Relaxed structures: Fm-3m LuS(100) on Pnma YScO3(100)

6 cells of LuS(100) on 2 of YScO3(100), with [001] along [001]; the film is strained by +1.5% and −1.5% in the plane and +0.2% along its normal. The learned potential PET-MAD placed the film on the substrate, for up to three pairs of terminations. DFT then relaxed up to 6 Å on each side of the interface, with the rest of the substrate held and the rest of the film rigid, and the same atoms of each slab alone.

The interface (30 Lu, 84 O, 30 S, 28 Sc and 28 Y atoms), relaxed in r2SCAN+rVV10:
200
Lattice="5.4169 0 0 0 15.7767 0 0 0 46.08" pbc="T T F"
O 3.432 0.138 7.032
O 3.432 3.809 7.031
O 3.432 8.026 7.032
O 3.432 11.697 7.031
O 0.574 1.974 7.479
O 0.574 9.863 7.479
Y 2.796 5.918 7.705
Y 2.796 13.806 7.705
Sc 5.248 0.116 7.888
Sc 5.247 3.831 7.887
Sc 5.248 8.004 7.888
Sc 5.247 11.719 7.887
Y 2.654 1.975 8.042
O 4.911 5.918 8.042
Y 2.654 9.864 8.042
O 4.911 13.807 8.042
O 1.573 4.487 8.987
O 1.574 7.346 8.987
O 1.573 12.375 8.987
O 1.574 15.235 8.987
O 4.4 0.506 9.636
O 4.399 3.435 9.634
O 4.4 8.395 9.636
O 4.399 11.324 9.634
O 1.989 1.973 10.309
Y 0.148 5.917 10.303
O 1.989 9.861 10.309
Y 0.148 13.806 10.303
Sc 2.673 0.02 10.672
Sc 2.672 3.925 10.672
Sc 2.673 7.908 10.672
Sc 2.672 11.813 10.672
O 3.386 5.917 10.919
O 3.386 13.805 10.919
Y 5.303 1.973 11.062
Y 5.303 9.861 11.062
O 1.044 4.484 11.817
O 1.046 7.349 11.818
O 1.044 12.373 11.817
O 1.046 15.237 11.818
O 3.734 0.532 12.429
O 3.734 3.413 12.429
O 3.734 8.42 12.429
O 3.734 11.301 12.429
O 0.702 1.972 13.204
Y 2.606 5.916 13.166
O 0.702 9.86 13.204
Y 2.606 13.805 13.166
Sc 0 0 13.53
Sc 0 3.944 13.53
Sc 0 7.888 13.53
Sc 0 11.832 13.53
Y 2.811 1.972 13.894
O 4.715 5.916 13.856
Y 2.811 9.86 13.894
O 4.715 13.805 13.856
O 1.683 4.476 14.632
O 1.683 7.357 14.632
O 1.683 12.364 14.632
O 1.683 15.245 14.632
O 4.392 0.532 15.286
O 4.392 3.413 15.286
O 4.392 8.42 15.286
O 4.392 11.301 15.286
Y 0.102 5.916 16.024
Y 0.102 13.805 16.024
O 2.006 1.972 16.062
O 2.006 9.86 16.062
Sc 2.708 0 16.388
Sc 2.708 3.944 16.388
Sc 2.708 7.888 16.388
Sc 2.708 11.832 16.388
O 3.41 5.916 16.713
O 3.41 13.805 16.713
Y 5.314 1.972 16.751
Y 5.314 9.86 16.751
O 1.025 4.476 17.489
O 1.025 7.357 17.489
O 1.025 12.364 17.489
O 1.025 15.245 17.489
O 3.734 0.532 18.143
O 3.734 3.413 18.143
O 3.734 8.42 18.143
O 3.734 11.301 18.143
O 0.702 1.972 18.919
Y 2.606 5.916 18.881
O 0.702 9.86 18.919
Y 2.606 13.805 18.881
Sc 0 0 19.245
Sc 0 3.944 19.245
Sc 0 7.888 19.245
Sc 0 11.832 19.245
Y 2.811 1.972 19.609
O 4.715 5.916 19.571
Y 2.811 9.86 19.609
O 4.715 13.805 19.571
O 1.683 4.476 20.347
O 1.683 7.357 20.347
O 1.683 12.364 20.347
O 1.683 15.245 20.347
O 4.358 0.617 20.917
O 4.358 11.216 20.916
O 4.416 3.509 21.07
O 4.416 8.324 21.07
Y 0.124 13.805 21.724
O 2.021 2.021 21.804
Y 0.087 5.917 21.763
O 2.021 9.812 21.804
Sc 2.711 0.026 22.018
Sc 2.711 11.807 22.018
Sc 2.726 3.955 22.182
Sc 2.727 7.878 22.182
O 3.383 13.805 22.189
Y 5.297 1.934 22.482
Y 5.297 9.899 22.482
O 3.44 5.916 22.634
O 1.02 12.297 23.081
O 1.02 15.313 23.08
O 1.047 4.525 23.355
O 1.047 7.307 23.355
O 3.768 0.479 23.737
O 3.769 11.355 23.737
O 3.8 3.376 23.933
O 3.801 8.459 23.932
Y 2.666 13.805 24.306
O 0.618 1.909 24.613
O 0.618 9.924 24.613
Y 2.642 5.914 24.793
Sc 0.013 11.952 24.947
Sc 0.013 15.658 24.947
Sc 0.086 3.88 25.044
Sc 0.087 7.952 25.043
O 4.709 13.805 24.972
Y 2.714 1.775 25.183
Y 2.714 10.058 25.182
O 4.708 5.917 25.718
O 1.807 12.436 25.765
O 1.807 15.176 25.765
O 1.908 3.89 25.997
O 1.908 7.943 25.997
Lu 1.738 13.806 27.401
S 4.578 3.305 27.959
Lu 4.625 5.917 28.032
S 4.578 8.529 27.959
Lu 1.859 3.39 28.104
Lu 1.859 8.445 28.104
S 4.469 13.806 28.122
S 1.797 0.728 28.224
S 1.91 5.917 28.226
S 1.797 11.107 28.224
Lu 4.5 0.684 28.256
Lu 4.5 11.15 28.257
S 1.809 13.806 30.735
S 1.851 3.301 30.823
Lu 4.562 3.293 30.782
S 4.575 5.918 30.802
S 1.851 8.533 30.823
Lu 4.562 8.542 30.782
Lu 4.519 13.806 30.812
Lu 1.821 0.682 30.854
S 4.53 0.666 30.855
Lu 1.869 5.917 30.878
Lu 1.821 11.153 30.854
S 4.53 11.169 30.855
S 1.831 0.659 33.507
Lu 4.539 0.659 33.507
Lu 1.831 3.288 33.507
S 4.539 3.288 33.507
S 1.831 5.918 33.507
Lu 4.539 5.918 33.507
Lu 1.831 8.547 33.507
S 4.539 8.547 33.507
S 1.831 11.176 33.507
Lu 4.539 11.176 33.507
Lu 1.831 13.806 33.507
S 4.539 13.806 33.507
S 4.539 0.659 36.141
S 1.83 3.288 36.141
S 4.539 5.918 36.141
S 1.83 8.547 36.141
S 4.539 11.177 36.141
S 1.83 13.806 36.141
Lu 1.83 0.658 36.207
Lu 4.539 3.287 36.207
Lu 1.83 5.917 36.207
Lu 4.539 8.546 36.207
Lu 1.83 11.176 36.207
Lu 4.539 13.805 36.207
Lu 4.54 0.658 38.702
Lu 1.832 3.287 38.702
Lu 4.54 5.917 38.702
Lu 1.832 8.546 38.702
Lu 4.54 11.176 38.702
Lu 1.832 13.805 38.702
S 1.832 0.658 39.026
S 4.541 3.288 39.026
S 1.832 5.917 39.026
S 4.541 8.547 39.026
S 1.832 11.176 39.026
S 4.541 13.806 39.026

The strained slab of Fm-3m LuS(100) alone (30 Lu and 30 S atoms), relaxed in r2SCAN+rVV10:
60
Lattice="5.4169 0 0 0 15.7767 0 0 0 25.6" pbc="T T F"
S 1.745 0.663 7.255
S 4.453 3.293 7.255
S 1.745 5.922 7.255
S 4.453 8.551 7.255
S 1.745 11.181 7.255
S 4.453 13.81 7.255
Lu 4.453 0.663 7.656
Lu 1.745 3.293 7.656
Lu 4.453 5.922 7.656
Lu 1.745 8.551 7.656
Lu 4.453 11.181 7.656
Lu 1.745 13.81 7.656
Lu 1.745 0.663 10.035
Lu 4.454 3.293 10.035
Lu 1.745 5.922 10.035
Lu 4.454 8.552 10.035
Lu 1.745 11.181 10.035
Lu 4.454 13.81 10.035
S 4.454 0.663 10.202
S 1.745 3.293 10.202
S 4.454 5.922 10.202
S 1.745 8.552 10.202
S 4.454 11.181 10.202
S 1.745 13.81 10.202
S 1.746 0.663 12.802
Lu 4.454 0.663 12.802
Lu 1.746 3.293 12.802
S 4.454 3.293 12.802
S 1.746 5.922 12.802
Lu 4.454 5.922 12.802
Lu 1.746 8.552 12.802
S 4.454 8.552 12.802
S 1.746 11.181 12.802
Lu 4.454 11.181 12.802
Lu 1.746 13.811 12.802
S 4.454 13.811 12.802
S 4.453 0.664 15.436
S 1.745 3.293 15.436
S 4.453 5.923 15.436
S 1.745 8.552 15.436
S 4.453 11.181 15.436
S 1.745 13.811 15.436
Lu 1.745 0.663 15.502
Lu 4.453 3.292 15.502
Lu 1.745 5.922 15.502
Lu 4.453 8.551 15.502
Lu 1.745 11.181 15.502
Lu 4.453 13.81 15.502
Lu 4.455 0.663 17.997
Lu 1.746 3.292 17.997
Lu 4.455 5.922 17.997
Lu 1.746 8.551 17.997
Lu 4.455 11.181 17.997
Lu 1.746 13.81 17.997
S 1.747 0.663 18.321
S 4.455 3.293 18.321
S 1.747 5.922 18.321
S 4.455 8.552 18.321
S 1.747 11.181 18.321
S 4.455 13.81 18.321
